Relaxed structures from a DFT study of the Ca adatom on Ca-terminated C15 Al2Ca(100)

They can include metastable forms and reference structures, such as a clean host or a free molecule. Learned potentials proposed many of the starting structures, and made any amorphous part.

A slab (Al40Ca25), relaxed in r2SCAN with the first 28 atoms held:
65
Lattice="11.2896 0 0 0 11.2896 0 0 0 25" pbc="T T F"
Ca 2.822 0 6.5
Ca 8.467 0 6.5
Ca 2.822 5.645 6.5
Ca 8.467 5.645 6.5
Al 0 1.411 7.498
Al 5.645 1.411 7.498
Al 0 4.234 7.498
Al 5.645 4.234 7.498
Al 0 7.056 7.498
Al 5.645 7.056 7.498
Al 0 9.878 7.498
Al 5.645 9.878 7.498
Ca 2.822 2.822 8.496
Ca 8.467 2.822 8.496
Ca 2.822 8.467 8.496
Ca 8.467 8.467 8.496
Al 1.411 0 9.494
Al 4.234 0 9.494
Al 7.056 0 9.494
Al 9.878 0 9.494
Al 1.411 5.645 9.494
Al 4.234 5.645 9.494
Al 7.056 5.645 9.494
Al 9.878 5.645 9.494
Ca 0 2.822 10.492
Ca 5.645 2.822 10.492
Ca 0 8.467 10.492
Ca 5.645 8.467 10.492
Al 2.827 1.412 11.505
Al 8.462 1.412 11.505
Al 2.833 4.222 11.489
Al 8.456 4.222 11.488
Al 2.833 7.068 11.489
Al 8.456 7.068 11.488
Al 2.827 9.877 11.505
Al 8.462 9.877 11.505
Ca 0 5.645 12.431
Ca 0 0 12.5
Ca 5.644 0 12.506
Ca 5.645 5.645 12.484
Al 1.427 2.847 13.521
Al 9.862 2.847 13.521
Al 1.427 8.443 13.521
Al 9.862 8.443 13.521
Al 4.227 2.814 13.552
Al 7.061 2.815 13.552
Al 4.228 8.475 13.552
Al 7.061 8.475 13.552
Ca 2.831 5.645 14.421
Ca 8.457 5.645 14.42
Ca 2.788 0 14.505
Ca 8.5 0 14.503
Al -0.001 4.321 15.418
Al -0.001 6.969 15.418
Al 5.645 1.391 15.504
Al -0.001 1.536 15.482
Al 5.644 4.256 15.505
Al 5.645 7.034 15.505
Al -0.001 9.754 15.482
Al 5.645 9.899 15.504
Ca 2.805 2.83 16.533
Ca 8.483 2.831 16.532
Ca 2.805 8.459 16.533
Ca 8.483 8.459 16.531
Ca 11.286 0 18.038

A slab (Al40Ca25), relaxed in r2SCAN with the first 28 atoms held:
65
Lattice="11.2896 0 0 0 11.2896 0 0 0 25" pbc="T T F"
Ca 2.822 0 6.5
Ca 8.467 0 6.5
Ca 2.822 5.645 6.5
Ca 8.467 5.645 6.5
Al 0 1.411 7.498
Al 5.645 1.411 7.498
Al 0 4.234 7.498
Al 5.645 4.234 7.498
Al 0 7.056 7.498
Al 5.645 7.056 7.498
Al 0 9.878 7.498
Al 5.645 9.878 7.498
Ca 2.822 2.822 8.496
Ca 8.467 2.822 8.496
Ca 2.822 8.467 8.496
Ca 8.467 8.467 8.496
Al 1.411 0 9.494
Al 4.234 0 9.494
Al 7.056 0 9.494
Al 9.878 0 9.494
Al 1.411 5.645 9.494
Al 4.234 5.645 9.494
Al 7.056 5.645 9.494
Al 9.878 5.645 9.494
Ca 0 2.822 10.492
Ca 5.645 2.822 10.492
Ca 0 8.467 10.492
Ca 5.645 8.467 10.492
Al 2.821 1.423 11.494
Al 8.469 1.423 11.494
Al 2.821 4.222 11.494
Al 8.469 4.222 11.494
Al 2.818 7.064 11.494
Al 8.471 7.064 11.494
Al 2.818 9.87 11.494
Al 8.471 9.87 11.494
Ca 0 0.005 12.494
Ca 0 5.639 12.494
Ca 5.645 5.648 12.472
Ca 5.645 11.286 12.472
Al 4.216 2.822 13.525
Al 7.074 2.822 13.525
Al 1.423 8.467 13.531
Al 4.229 8.467 13.542
Al 7.061 8.467 13.542
Al 9.867 8.467 13.531
Al 1.412 2.822 13.587
Al 9.878 2.822 13.587
Ca 2.817 0 14.441
Ca 8.473 0 14.441
Ca 2.817 5.645 14.441
Ca 8.473 5.645 14.441
Al 5.645 1.378 15.428
Al 5.645 4.267 15.428
Al 5.645 7.026 15.497
Al 0 7.061 15.471
Al 0 9.873 15.47
Al 5.645 9.908 15.496
Al 0 1.362 15.606
Al 0 4.282 15.606
Ca 2.965 2.822 16.516
Ca 8.325 2.822 16.516
Ca 2.832 8.467 16.498
Ca 8.457 8.467 16.499
Ca 0 2.822 18.426
